Relaxed structures from a DFT study of these cases:
- tetrakis(dimethylamido)hafnium adsorbed on a full inhibitor layer of butanal (bound by butanal + H* → C4H9O*; 3.0 per nm²) on hydroxylated monoclinic ZrO2(-111), with 4.5 bridging OH per nm²
- the reaction [C4H8O]H* + Hf(NMe2)4 → [C4H8O]Hf(NMe2)3* + HNMe2 (Hf(NMe2)4 = tetrakis(dimethylamido)hafnium) at a full inhibitor layer of butanal (bound by butanal + H* → C4H9O*; 3.0 per nm²) on hydroxylated monoclinic ZrO2(-111), with 4.5 bridging OH per nm²
- the reaction O-H* + Hf(NMe2)4 → O-Hf(NMe2)3* + HNMe2 (Hf(NMe2)4 = tetrakis(dimethylamido)hafnium) at a full inhibitor layer of butanal (bound by butanal + H* → C4H9O*; 3.0 per nm²) on hydroxylated monoclinic ZrO2(-111), with 4.5 bridging OH per nm²
- tetrakis(dimethylamido)hafnium adsorbed on a full inhibitor layer of butanal (bound by butanal + H* → C4H9O*; 3.0 per nm²), less one molecule per cell, on hydroxylated monoclinic ZrO2(-111), with 4.5 bridging OH per nm²
- the reaction O-H* + Hf(NMe2)4 → O-Hf(NMe2)3* + HNMe2 (Hf(NMe2)4 = tetrakis(dimethylamido)hafnium) at a full inhibitor layer of butanal (bound by butanal + H* → C4H9O*; 3.0 per nm²), less one molecule per cell, on hydroxylated monoclinic ZrO2(-111), with 4.5 bridging OH per nm²
- the reaction [C4H8O]H* + Hf(NMe2)4 → [C4H8O]Hf(NMe2)3* + HNMe2 (Hf(NMe2)4 = tetrakis(dimethylamido)hafnium) at a full inhibitor layer of butanal (bound by butanal + H* → C4H9O*; 3.0 per nm²), less one molecule per cell, on hydroxylated monoclinic ZrO2(-111), with 4.5 bridging OH per nm²

They can include metastable forms and reference structures, such as a clean host or a free molecule. Learned potentials proposed many of the starting structures, and made any amorphous part.

A slab (C24H68HfN4O82Zr36), relaxed in r2SCAN+rVV10 with the first 45 atoms held:
215
Lattice="11.9703 0 0 -4.9808 11.1149 0 0 0 32.5" pbc="T T F"
H 0.136 2.003 6.001
H 6.455 5.707 6.001
H 0.808 9.414 6
H 7.439 2.711 6.131
H 1.79 6.416 6.131
H -3.862 10.115 6.135
O -0.314 2.757 6.399
O 6.005 6.461 6.4
O 0.357 10.167 6.4
O 7.946 3.331 6.665
O 2.297 7.037 6.664
O -3.355 10.739 6.665
O 10.665 0.424 7.316
O 5.014 4.129 7.315
O -0.636 7.834 7.316
O 4.149 0.677 7.63
O 8.146 0.699 7.563
Zr 9.684 2.355 7.648
O -1.501 4.382 7.631
O 2.496 4.404 7.561
Zr 4.033 6.059 7.648
O -3.155 8.109 7.562
O 4.819 8.087 7.63
Zr -1.617 9.764 7.648
Zr 3.741 2.632 8.046
Zr -1.91 6.337 8.046
Zr 4.411 10.042 8.046
Zr 6.226 0.108 8.101
Zr 0.575 3.813 8.1
Zr 6.894 7.518 8.101
O 1.751 2.014 8.175
O 8.07 5.719 8.178
O 2.42 9.424 8.178
Zr 0.501 0.4 8.405
Zr 6.821 4.106 8.405
Zr 1.17 7.811 8.405
O 5.89 2.14 8.743
O 0.24 5.845 8.743
O 6.559 9.55 8.743
O -0.659 2.231 9.026
O 5.661 5.936 9.027
O 0.01 9.641 9.027
O 8.57 3.07 9.241
O 2.919 6.775 9.241
O -2.731 10.48 9.241
O 3.793 3.024 9.991
O -1.847 6.73 9.978
O 4.474 10.431 9.984
O 6.673 0.184 10.309
O 1.038 3.883 10.316
O 7.345 7.602 10.304
O 0.249 0.321 10.542
O 6.56 4.023 10.538
O 0.914 7.721 10.543
Zr -0.081 5.73 10.844
Zr 5.537 2.042 10.869
Zr 6.225 9.443 10.852
O 4.24 0.461 11.039
O -1.395 4.168 11.037
O 4.915 7.875 11.042
Zr 0.403 9.74 11.149
Zr -0.26 2.331 11.156
Zr 8.621 3.55 11.248
Zr 6.049 6.033 11.155
Zr 2.97 7.244 11.266
Zr -2.682 10.959 11.272
O 9.756 1.734 11.429
O 4.103 5.437 11.444
O -1.553 9.147 11.433
Zr 8.424 0.166 11.564
Zr 2.79 3.854 11.613
Zr -2.88 7.582 11.56
O 8.127 5.577 11.849
O 1.801 1.857 11.911
O 2.479 9.269 11.868
O 7.309 1.994 12.052
O 1.66 5.691 12.084
O -4.001 9.408 12.078
O -1.129 6.605 12.417
O 5.217 10.33 12.449
O 4.516 2.891 12.473
O -0.168 2.814 13.181
O 6.14 6.544 13.167
O 0.488 10.237 13.154
O 8.982 3.663 13.436
O 3.329 7.375 13.498
O -2.35 11.074 13.505
O 8.098 0.073 13.662
O 2.463 3.766 13.738
O -3.212 7.466 13.671
Zr 7.858 5.472 13.982
Zr 2.193 9.194 14.01
Zr 1.534 1.772 14.07
O 6.555 3.907 14.057
O 0.908 7.608 14.194
O 0.258 0.169 14.328
Zr 7.711 2.085 14.293
Zr -1.076 7.011 14.346
Zr 2.082 5.78 14.374
Zr -3.567 9.451 14.365
Zr 5.231 10.749 14.389
Zr 4.58 3.325 14.476
O 5.762 1.48 14.663
Zr -1.274 3.641 14.671
O 0.107 5.199 14.664
Zr 5.065 7.314 14.715
O 6.421 8.889 14.722
Zr -0.577 11.017 14.717
O -1.476 9 14.763
O 9.755 1.625 14.857
O 4.158 5.326 14.883
O -2.361 5.484 15.11
O 3.294 1.761 15.191
O 3.952 9.252 15.159
O 1.109 10.001 15.716
O 0.377 2.547 15.751
O 6.73 6.199 15.75
O 7.767 2.65 16.287
H 1.611 10.539 16.335
H 5.977 4.649 16.403
O 2.134 6.319 16.352
H 7.239 6.726 16.378
O -3.408 9.647 16.443
O 5.675 3.735 16.616
H 3.798 8.24 16.748
H 6.498 10.888 16.71
H 2.969 0.512 16.945
O -1.387 3.357 16.943
O 4.176 7.344 16.854
H -1.587 8.844 16.933
O -1.457 10.833 16.88
C -0.062 2.723 17.044
H 9.858 2.701 16.978
H 10.01 0.724 17.061
C 6.822 3.037 17.202
C -2.281 9.645 17.202
H 5.535 1.347 17.31
C 3.083 6.448 17.308
C 10.943 0.336 17.485
H 0.538 3.5 17.537
H 3.622 5.51 17.497
H -2.508 6.883 17.54
H 7.88 0.511 17.69
C -0.125 1.49 17.927
H 7.282 3.763 17.892
H 0.9 1.123 18.041
C 6.233 1.867 17.974
H 2.086 8.029 18.298
H 5.068 9.642 18.288
H 3.641 3.609 18.446
C 7.264 0.89 18.515
H 0.657 5.994 18.522
H 3.339 1.882 18.642
C -2.486 7.032 18.623
C 2.519 7.059 18.577
H 7.714 8.268 18.603
H 0.971 10.28 18.578
C 5.633 10.51 18.636
H 5.551 6.393 18.669
C -2.561 9.587 18.688
H 5.642 2.261 18.807
H -0.435 1.839 18.92
H 2.032 3.043 18.933
H -1.438 7.093 18.926
H -3.172 10.445 18.988
C 3.111 2.877 19.058
H 9.068 6.126 19.07
C -3.26 8.276 19.056
H 6.541 10.138 19.114
H 7.957 1.417 19.184
H 5.763 4.718 19.167
C 1.453 6.203 19.244
H -1.604 9.661 19.218
H 3.336 7.237 19.281
C 1.623 10.844 19.252
H 5.037 11.018 19.399
H 1.891 5.238 19.525
C 5.898 5.759 19.496
H 6.979 5.925 19.619
H 2.36 10.154 19.667
H 5.982 0.095 20.074
H -3.413 8.254 20.14
H 0.455 7.854 20.237
N 3.498 2.962 20.444
C 0.889 6.882 20.486
H 4.938 8.089 20.457
N 5.167 6.002 20.725
H 3.213 0.902 20.871
H 0.111 6.279 20.961
H 1.785 1.921 21.144
C 2.885 1.895 21.215
H 1.678 7.055 21.225
C 5.299 7.358 21.197
H 6.35 7.616 21.403
H 8.424 3.726 21.532
Hf 4.626 4.249 21.573
H 7.306 1.522 21.666
H 7.521 5.172 22.021
N 6.406 3.394 22.09
H 4.727 7.494 22.117
H 5.629 1.444 22.223
C 7.658 4.107 22.227
H 3.138 1.979 22.28
C 6.574 1.98 22.35
H 1.76 4.481 22.347
H 8.072 4.012 23.243
C 2.18 4.667 23.34
N 3.629 4.67 23.294
H 6.928 1.794 23.375
H 1.782 5.631 23.69
H 1.795 3.889 24.018
H 5.299 4.876 24.544
C 4.209 4.899 24.599
H 3.909 5.874 25.01
H 3.894 4.133 25.325

A slab (C24H68HfN4O82Zr36), relaxed in r2SCAN+rVV10 with the first 45 atoms held:
215
Lattice="11.9703 0 0 -4.9808 11.1149 0 0 0 32.5" pbc="T T F"
H 0.136 2.003 6.001
H 6.455 5.707 6.001
H 0.808 9.414 6
H 7.439 2.711 6.131
H 1.79 6.416 6.131
H -3.862 10.115 6.135
O -0.314 2.757 6.399
O 6.005 6.461 6.4
O 0.357 10.167 6.4
O 7.946 3.331 6.665
O 2.297 7.037 6.664
O -3.355 10.739 6.665
O 10.665 0.424 7.316
O 5.014 4.129 7.315
O -0.636 7.834 7.316
O 4.149 0.677 7.63
O 8.146 0.699 7.563
Zr 9.684 2.355 7.648
O -1.501 4.382 7.631
O 2.496 4.404 7.561
Zr 4.033 6.059 7.648
O -3.155 8.109 7.562
O 4.819 8.087 7.63
Zr -1.617 9.764 7.648
Zr 3.741 2.632 8.046
Zr -1.91 6.337 8.046
Zr 4.411 10.042 8.046
Zr 6.226 0.108 8.101
Zr 0.575 3.813 8.1
Zr 6.894 7.518 8.101
O 1.751 2.014 8.175
O 8.07 5.719 8.178
O 2.42 9.424 8.178
Zr 0.501 0.4 8.405
Zr 6.821 4.106 8.405
Zr 1.17 7.811 8.405
O 5.89 2.14 8.743
O 0.24 5.845 8.743
O 6.559 9.55 8.743
O -0.659 2.231 9.026
O 5.661 5.936 9.027
O 0.01 9.641 9.027
O 8.57 3.07 9.241
O 2.919 6.775 9.241
O -2.731 10.48 9.241
O 3.793 3.027 9.99
O -1.846 6.731 9.978
O 4.475 10.432 9.984
O 6.674 0.185 10.309
O 1.039 3.885 10.315
O 7.345 7.602 10.303
O 0.248 0.321 10.541
O 6.56 4.023 10.538
O 0.915 7.722 10.543
Zr -0.08 5.731 10.845
Zr 5.538 2.042 10.867
Zr 6.225 9.443 10.852
O 4.241 0.46 11.034
O -1.396 4.168 11.032
O 4.913 7.875 11.036
Zr -0.261 2.332 11.157
Zr 8.622 3.551 11.248
Zr 6.049 6.033 11.154
Zr 0.402 9.742 11.151
Zr 2.97 7.246 11.266
Zr -2.682 10.96 11.27
O 9.757 1.734 11.431
O 4.104 5.437 11.446
O -1.552 9.147 11.434
Zr 8.425 0.166 11.565
Zr 2.789 3.855 11.612
Zr -2.879 7.581 11.558
O 8.129 5.579 11.846
O 1.799 1.858 11.908
O 2.476 9.272 11.87
O 7.31 1.992 12.054
O 1.66 5.692 12.087
O -4 9.409 12.076
O -1.126 6.605 12.419
O 4.508 2.88 12.467
O 5.213 10.324 12.452
O -0.17 2.822 13.182
O 6.147 6.56 13.161
O 0.486 10.243 13.16
O 8.988 3.667 13.434
O 3.328 7.381 13.493
O -2.346 11.075 13.5
O 8.102 0.076 13.665
O 2.464 3.765 13.739
O -3.209 7.468 13.67
O 6.549 3.913 14.018
Zr 7.86 5.472 13.98
Zr 2.195 9.198 14.012
Zr 1.537 1.771 14.066
O 0.911 7.61 14.209
O 0.252 0.174 14.302
Zr 7.708 2.094 14.289
Zr -1.074 7.012 14.347
Zr 2.085 5.784 14.376
Zr -3.565 9.457 14.353
Zr 5.229 10.751 14.391
Zr 4.578 3.325 14.466
O 5.765 1.49 14.672
Zr -1.271 3.642 14.677
O 0.112 5.203 14.677
Zr 5.066 7.319 14.708
O 6.425 8.896 14.726
Zr -0.577 11.019 14.728
O -1.477 9.002 14.768
O 9.75 1.63 14.866
O 4.16 5.333 14.862
O -2.358 5.486 15.112
O 3.295 1.753 15.191
O 3.953 9.246 15.163
O 0.388 2.546 15.745
O 6.726 6.196 15.736
O 1.109 10.012 15.706
O 7.769 2.741 16.263
H 5.883 4.7 16.348
O 2.171 6.333 16.359
H 7.223 6.701 16.389
O -3.396 9.715 16.423
H 1.588 10.473 16.4
O 5.638 3.77 16.561
H 6.506 10.852 16.654
H 3.831 8.214 16.77
O 4.223 7.326 16.878
H -1.613 8.839 16.929
O -1.421 10.826 16.938
H 3.014 0.512 17.004
H 10.025 0.696 17.025
C -0.042 2.692 17.045
H 9.883 2.673 16.971
O -1.366 3.332 16.963
C 6.833 3.179 17.164
C -2.289 9.653 17.207
C 3.134 6.413 17.309
C 10.958 0.295 17.437
H 5.758 1.367 17.446
H 3.673 5.467 17.452
H -2.586 6.882 17.484
H 0.563 3.452 17.555
H 1.161 8.243 17.669
H 7.266 3.996 17.762
C -0.097 1.433 17.891
H 8.093 0.816 18.041
H 0.929 1.064 17.983
C 6.342 2.06 18.063
H 2.618 9.065 18.197
H 5.116 9.575 18.225
H 3.063 2.636 18.266
H 7.6 8.324 18.436
C 1.885 8.297 18.486
C 2.576 6.945 18.626
C -2.684 6.991 18.568
C 5.655 10.457 18.579
C -2.622 9.549 18.682
C 7.47 1.331 18.781
H 5.655 2.496 18.791
H -0.391 1.739 18.903
H 8.755 6.106 18.926
H 8.854 3.003 19.012
H 1.849 6.207 18.984
H -1.674 6.961 18.989
C -3.415 8.271 18.966
H -3.188 10.431 19.001
H 2.119 3.877 19.115
H 6.57 10.111 19.06
C 2.945 3.17 19.225
H -1.684 9.536 19.248
H 5.046 10.948 19.342
H 7.042 0.553 19.42
H 3.865 3.762 19.364
H 3.382 6.991 19.366
H 3.957 0.726 19.604
C 8.337 2.262 19.625
H 0.711 9.714 19.64
H -0.238 5.161 19.742
C 1.199 8.744 19.769
H -0.696 3.469 19.952
H -3.652 8.237 20.035
H 0.432 8.026 20.07
H 9.097 1.711 20.181
N 2.702 2.274 20.333
H 7.728 2.808 20.352
C 3.783 1.325 20.51
C -0.576 4.42 20.483
H 1.91 8.834 20.595
H 4.734 1.828 20.754
H -1.58 4.725 20.816
H 3.567 0.632 21.33
H 6.808 10.084 21.304
H -3.498 10.624 21.544
N 0.345 4.286 21.593
H 0.859 6.333 21.729
Hf 1.309 2.513 21.812
H 9.937 0.464 21.917
C -4.51 10.68 21.959
N 0.026 0.94 22.057
C 0.467 5.513 22.348
C 10.641 1.022 22.556
H 10.304 2.061 22.596
H 3.863 3.755 22.596
H -0.507 5.843 22.743
H -4.497 10.184 22.942
H 1.143 5.373 23.194
N 2.366 2.616 23.539
H 10.553 0.598 23.568
C 3.627 3.33 23.577
H 4.46 2.669 23.861
H 3.605 4.157 24.303
H 1.105 1.471 24.759
C 2.052 2.011 24.815
H 2.83 1.299 25.129
H 1.966 2.766 25.61

A slab (C16H44O82Zr36), relaxed in r2SCAN+rVV10 with the first 45 atoms held:
178
Lattice="11.9703 0 0 -4.9808 11.1149 0 0 0 27.5" pbc="T T F"
H 0.136 2.003 6.001
H 6.455 5.707 6.001
H 0.808 9.414 6
H 7.439 2.711 6.131
H 1.79 6.416 6.131
H -3.862 10.115 6.135
O -0.314 2.757 6.399
O 6.005 6.461 6.4
O 0.357 10.167 6.4
O 7.946 3.331 6.665
O 2.297 7.037 6.664
O -3.355 10.739 6.665
O 10.665 0.424 7.316
O 5.014 4.129 7.315
O -0.636 7.834 7.316
O 4.149 0.677 7.63
O 8.146 0.699 7.563
Zr 9.684 2.355 7.648
O -1.501 4.382 7.631
O 2.496 4.404 7.561
Zr 4.033 6.059 7.648
O -3.155 8.109 7.562
O 4.819 8.087 7.63
Zr -1.617 9.764 7.647
Zr 3.741 2.632 8.046
Zr -1.91 6.337 8.046
Zr 4.411 10.042 8.046
Zr 6.226 0.108 8.101
Zr 0.575 3.813 8.1
Zr 6.894 7.518 8.101
O 1.751 2.014 8.175
O 8.07 5.719 8.178
O 2.42 9.424 8.178
Zr 0.501 0.4 8.405
Zr 6.821 4.106 8.405
Zr 1.17 7.811 8.405
O 5.89 2.14 8.743
O 0.24 5.845 8.743
O 6.559 9.55 8.743
O -0.659 2.231 9.026
O 5.661 5.936 9.027
O 0.01 9.641 9.027
O 8.57 3.07 9.241
O 2.919 6.775 9.241
O -2.731 10.48 9.241
O 3.793 3.024 9.99
O -1.846 6.731 9.977
O 4.474 10.434 9.985
O 6.673 0.184 10.309
O 1.038 3.884 10.316
O 7.345 7.601 10.304
O 0.249 0.322 10.541
O 6.56 4.022 10.538
O 0.915 7.723 10.543
Zr -0.082 5.73 10.844
Zr 5.539 2.041 10.868
Zr 6.223 9.444 10.851
O 4.24 0.461 11.038
O -1.396 4.166 11.035
O 4.914 7.876 11.037
Zr -0.261 2.332 11.156
Zr 6.049 6.033 11.154
Zr 0.403 9.741 11.152
Zr 8.62 3.547 11.25
Zr 2.97 7.249 11.265
Zr -2.682 10.959 11.27
O 9.758 1.734 11.433
O 4.103 5.439 11.443
O -1.552 9.145 11.436
Zr 8.423 0.167 11.568
Zr 2.791 3.855 11.61
Zr -2.88 7.581 11.559
O 8.128 5.576 11.847
O 1.799 1.857 11.91
O 2.479 9.275 11.87
O 7.309 1.991 12.055
O 1.661 5.692 12.085
O -4.002 9.409 12.074
O -1.133 6.595 12.418
O 4.513 2.888 12.467
O 5.214 10.33 12.453
O -0.168 2.823 13.183
O 6.145 6.552 13.163
O 0.489 10.242 13.157
O 8.984 3.659 13.44
O 3.336 7.384 13.485
O -2.351 11.072 13.501
O 8.104 0.077 13.671
O 2.463 3.767 13.736
O -3.21 7.469 13.67
O 6.554 3.907 14.046
Zr 7.86 5.471 13.98
Zr 2.195 9.194 14.016
Zr 1.537 1.772 14.067
O 0.904 7.611 14.159
O 0.251 0.177 14.321
Zr 7.708 2.09 14.309
Zr -1.075 7.013 14.344
Zr 2.086 5.791 14.358
Zr -3.571 9.455 14.359
Zr 5.229 10.751 14.393
Zr 4.577 3.324 14.468
O 5.759 1.48 14.657
Zr -1.269 3.641 14.675
O 0.119 5.209 14.695
Zr 5.064 7.315 14.712
O 6.42 8.895 14.72
Zr -0.58 11.012 14.719
O -1.477 9 14.772
O 9.752 1.633 14.89
O 4.155 5.331 14.867
O -2.357 5.483 15.105
O 3.294 1.755 15.189
O 3.955 9.245 15.167
O 0.395 2.554 15.75
O 6.731 6.19 15.736
O 1.106 9.997 15.715
O 7.725 2.67 16.304
O 2.207 6.465 16.301
H 5.933 4.659 16.382
H 7.221 6.696 16.393
O -3.412 9.699 16.423
H 1.606 10.507 16.359
O 5.624 3.746 16.586
H 3.911 8.241 16.805
H 6.535 10.937 16.829
O 4.281 7.342 16.907
H -1.626 8.838 16.947
O -1.442 10.825 16.914
H 2.997 0.513 16.979
C 0.006 2.788 17.047
H 9.935 2.762 17.05
O -1.322 3.422 16.963
H 10.078 0.827 17.117
H 5.527 1.308 17.223
C 6.752 3.044 17.197
C -2.302 9.658 17.207
C 3.148 6.462 17.278
H 3.638 5.487 17.401
H 0.627 3.576 17.494
H -2.694 6.932 17.517
C 10.994 0.436 17.575
H 7.844 0.56 17.768
C 6.145 1.862 17.935
H 7.183 3.764 17.913
C -0.048 1.587 17.974
H 0.976 1.215 18.081
H 0.66 6.082 18.309
H 2.23 8.011 18.399
H 7.539 8.441 18.474
H 5.048 9.816 18.46
C 7.18 0.936 18.556
C -2.803 7.037 18.601
C 2.58 6.987 18.584
H 0.93 10.293 18.632
H 5.47 2.247 18.706
C -2.634 9.593 18.683
C 5.636 10.683 18.77
H 8.581 6.181 18.944
H -0.34 1.973 18.958
H -1.805 6.949 19.036
C -3.473 8.351 18.995
H -3.177 10.497 18.98
C 1.418 6.146 19.096
H 7.826 1.507 19.235
H -1.695 9.57 19.248
H 1.765 5.122 19.282
H 3.379 7.035 19.332
H 6.523 10.311 19.284
C 1.558 10.887 19.303
H 10.026 0.136 19.492
H 2.31 10.225 19.738
H 5.899 0.132 20.112
H -3.698 8.338 20.066
H 0.439 7.738 20.191
C 0.811 6.724 20.368
H -0.024 6.12 20.728
H 1.552 6.783 21.169

A slab (C16H44O82Zr36), relaxed in r2SCAN+rVV10 with the first 45 atoms held:
178
Lattice="11.9703 0 0 -4.9808 11.1149 0 0 0 27.5" pbc="T T F"
H 0.136 2.003 6.001
H 6.455 5.707 6.001
H 0.808 9.414 6
H 7.439 2.711 6.131
H 1.79 6.416 6.131
H -3.862 10.115 6.135
O -0.314 2.757 6.399
O 6.005 6.461 6.4
O 0.357 10.167 6.4
O 7.946 3.331 6.665
O 2.297 7.037 6.664
O -3.355 10.739 6.665
O 10.665 0.424 7.316
O 5.014 4.129 7.315
O -0.636 7.834 7.316
O 4.149 0.677 7.63
O 8.146 0.699 7.563
Zr 9.684 2.355 7.648
O -1.501 4.382 7.631
O 2.496 4.404 7.561
Zr 4.033 6.059 7.648
O -3.155 8.109 7.562
O 4.819 8.087 7.63
Zr -1.617 9.764 7.647
Zr 3.741 2.632 8.046
Zr -1.91 6.337 8.046
Zr 4.411 10.042 8.046
Zr 6.226 0.108 8.101
Zr 0.575 3.813 8.1
Zr 6.894 7.518 8.101
O 1.751 2.014 8.175
O 8.07 5.719 8.178
O 2.42 9.424 8.178
Zr 0.501 0.4 8.405
Zr 6.821 4.106 8.405
Zr 1.17 7.811 8.405
O 5.89 2.14 8.743
O 0.24 5.845 8.743
O 6.559 9.55 8.743
O -0.659 2.231 9.026
O 5.661 5.936 9.027
O 0.01 9.641 9.027
O 8.57 3.07 9.241
O 2.919 6.775 9.241
O -2.731 10.48 9.241
O 3.796 3.021 9.988
O -1.842 6.74 9.975
O 4.474 10.442 9.983
O 6.674 0.186 10.308
O 1.037 3.888 10.315
O 7.346 7.6 10.306
O 0.25 0.325 10.537
O 6.559 4.022 10.54
O 0.917 7.725 10.546
Zr -0.088 5.73 10.841
Zr 6.225 9.449 10.849
Zr 5.544 2.039 10.87
O 4.243 0.458 11.033
O -1.402 4.164 11.013
O 4.915 7.882 11.019
Zr -0.265 2.333 11.152
Zr 6.043 6.038 11.162
Zr 0.41 9.744 11.165
Zr 8.618 3.543 11.251
Zr 2.972 7.268 11.26
Zr -2.677 10.96 11.268
O 9.759 1.737 11.439
O 4.097 5.442 11.435
O -1.543 9.14 11.456
Zr 8.42 0.166 11.576
Zr 2.794 3.855 11.598
Zr -2.882 7.58 11.556
O 1.796 1.856 11.905
O 8.123 5.574 11.852
O 2.482 9.291 11.876
O 7.308 1.989 12.061
O 1.659 5.691 12.09
O -3.996 9.416 12.068
O -1.16 6.553 12.415
O 5.223 10.345 12.443
O 4.511 2.89 12.465
O -0.17 2.859 13.178
O 6.13 6.555 13.172
O 0.518 10.286 13.165
O 8.983 3.642 13.447
O 3.354 7.389 13.431
O -2.329 11.073 13.502
O 8.128 0.088 13.69
O 2.463 3.777 13.716
O -3.203 7.478 13.669
O 6.544 3.922 14.048
Zr 7.859 5.473 13.97
O 0.876 7.617 13.998
Zr 2.211 9.178 14.045
Zr 1.554 1.785 14.056
O 0.256 0.206 14.296
Zr 7.709 2.089 14.333
Zr 2.082 5.823 14.291
Zr -1.076 7.024 14.332
Zr -3.566 9.472 14.349
Zr 5.244 10.753 14.384
Zr 4.569 3.334 14.463
O 5.76 1.496 14.655
Zr -1.267 3.638 14.681
Zr 5.036 7.357 14.721
O 6.442 8.9 14.696
Zr -0.565 11.015 14.721
O 0.154 5.252 14.79
O -1.477 8.993 14.816
O 4.098 5.334 14.893
O 9.787 1.64 14.962
O -2.347 5.476 15.087
O 4.009 9.223 15.109
O 3.301 1.768 15.193
O 0.482 2.627 15.722
O 6.743 6.205 15.739
O 1.119 10.018 15.705
O 2.324 7.039 16.053
O 7.721 2.739 16.283
H 6.015 4.667 16.3
H 7.276 6.726 16.352
O -3.453 9.807 16.394
H 1.007 9.431 16.459
O 5.635 3.808 16.601
O -1.436 10.824 16.937
H 3.054 0.547 16.969
H 10.222 2.607 17.041
C 0.211 3.063 16.992
O -1.217 3.424 16.994
O 4.492 7.067 16.956
H 4.895 6.203 17.107
H -1.774 8.845 17.068
C 6.774 3.096 17.199
H 0.698 4.028 17.194
C 3.02 6.907 17.204
C -2.398 9.735 17.237
H 5.506 1.393 17.254
H 7.761 0.511 17.534
H 2.936 5.895 17.637
H 2.884 8.937 17.786
H -0.038 1.138 17.873
C 6.189 1.902 17.937
H 7.213 3.821 17.904
H 1.577 1.823 18.007
C 0.51 2.065 18.083
C 2.658 7.961 18.231
H 7.366 8.645 18.346
C 7.251 0.918 18.412
H 1.574 7.906 18.382
C -2.829 9.788 18.69
H 5.595 2.276 18.779
H -3.203 7.671 18.769
H 6.751 0.073 18.895
H 8.787 2.372 18.902
H -3.366 10.723 18.872
C -3.735 8.601 19.01
H -1.941 9.779 19.331
C 8.27 1.53 19.366
H 4.456 7.899 19.396
C 0.195 2.61 19.472
H -0.86 2.892 19.517
H 0.764 3.533 19.628
C 3.381 7.79 19.561
H 9.028 0.801 19.664
H 3.227 6.767 19.925
H 7.793 1.903 20.277
H 3.076 9.81 20.274
H -0.077 0.704 20.464
C 7.782 8.568 20.462
H 1.562 1.341 20.589
C 0.506 1.62 20.585
C 2.919 8.785 20.616
H 7.136 7.71 20.657
H 7.22 9.469 20.718
H 1.854 8.668 20.83
H -3.337 8.506 21.145
H 0.268 2.038 21.564
H 3.464 8.659 21.552
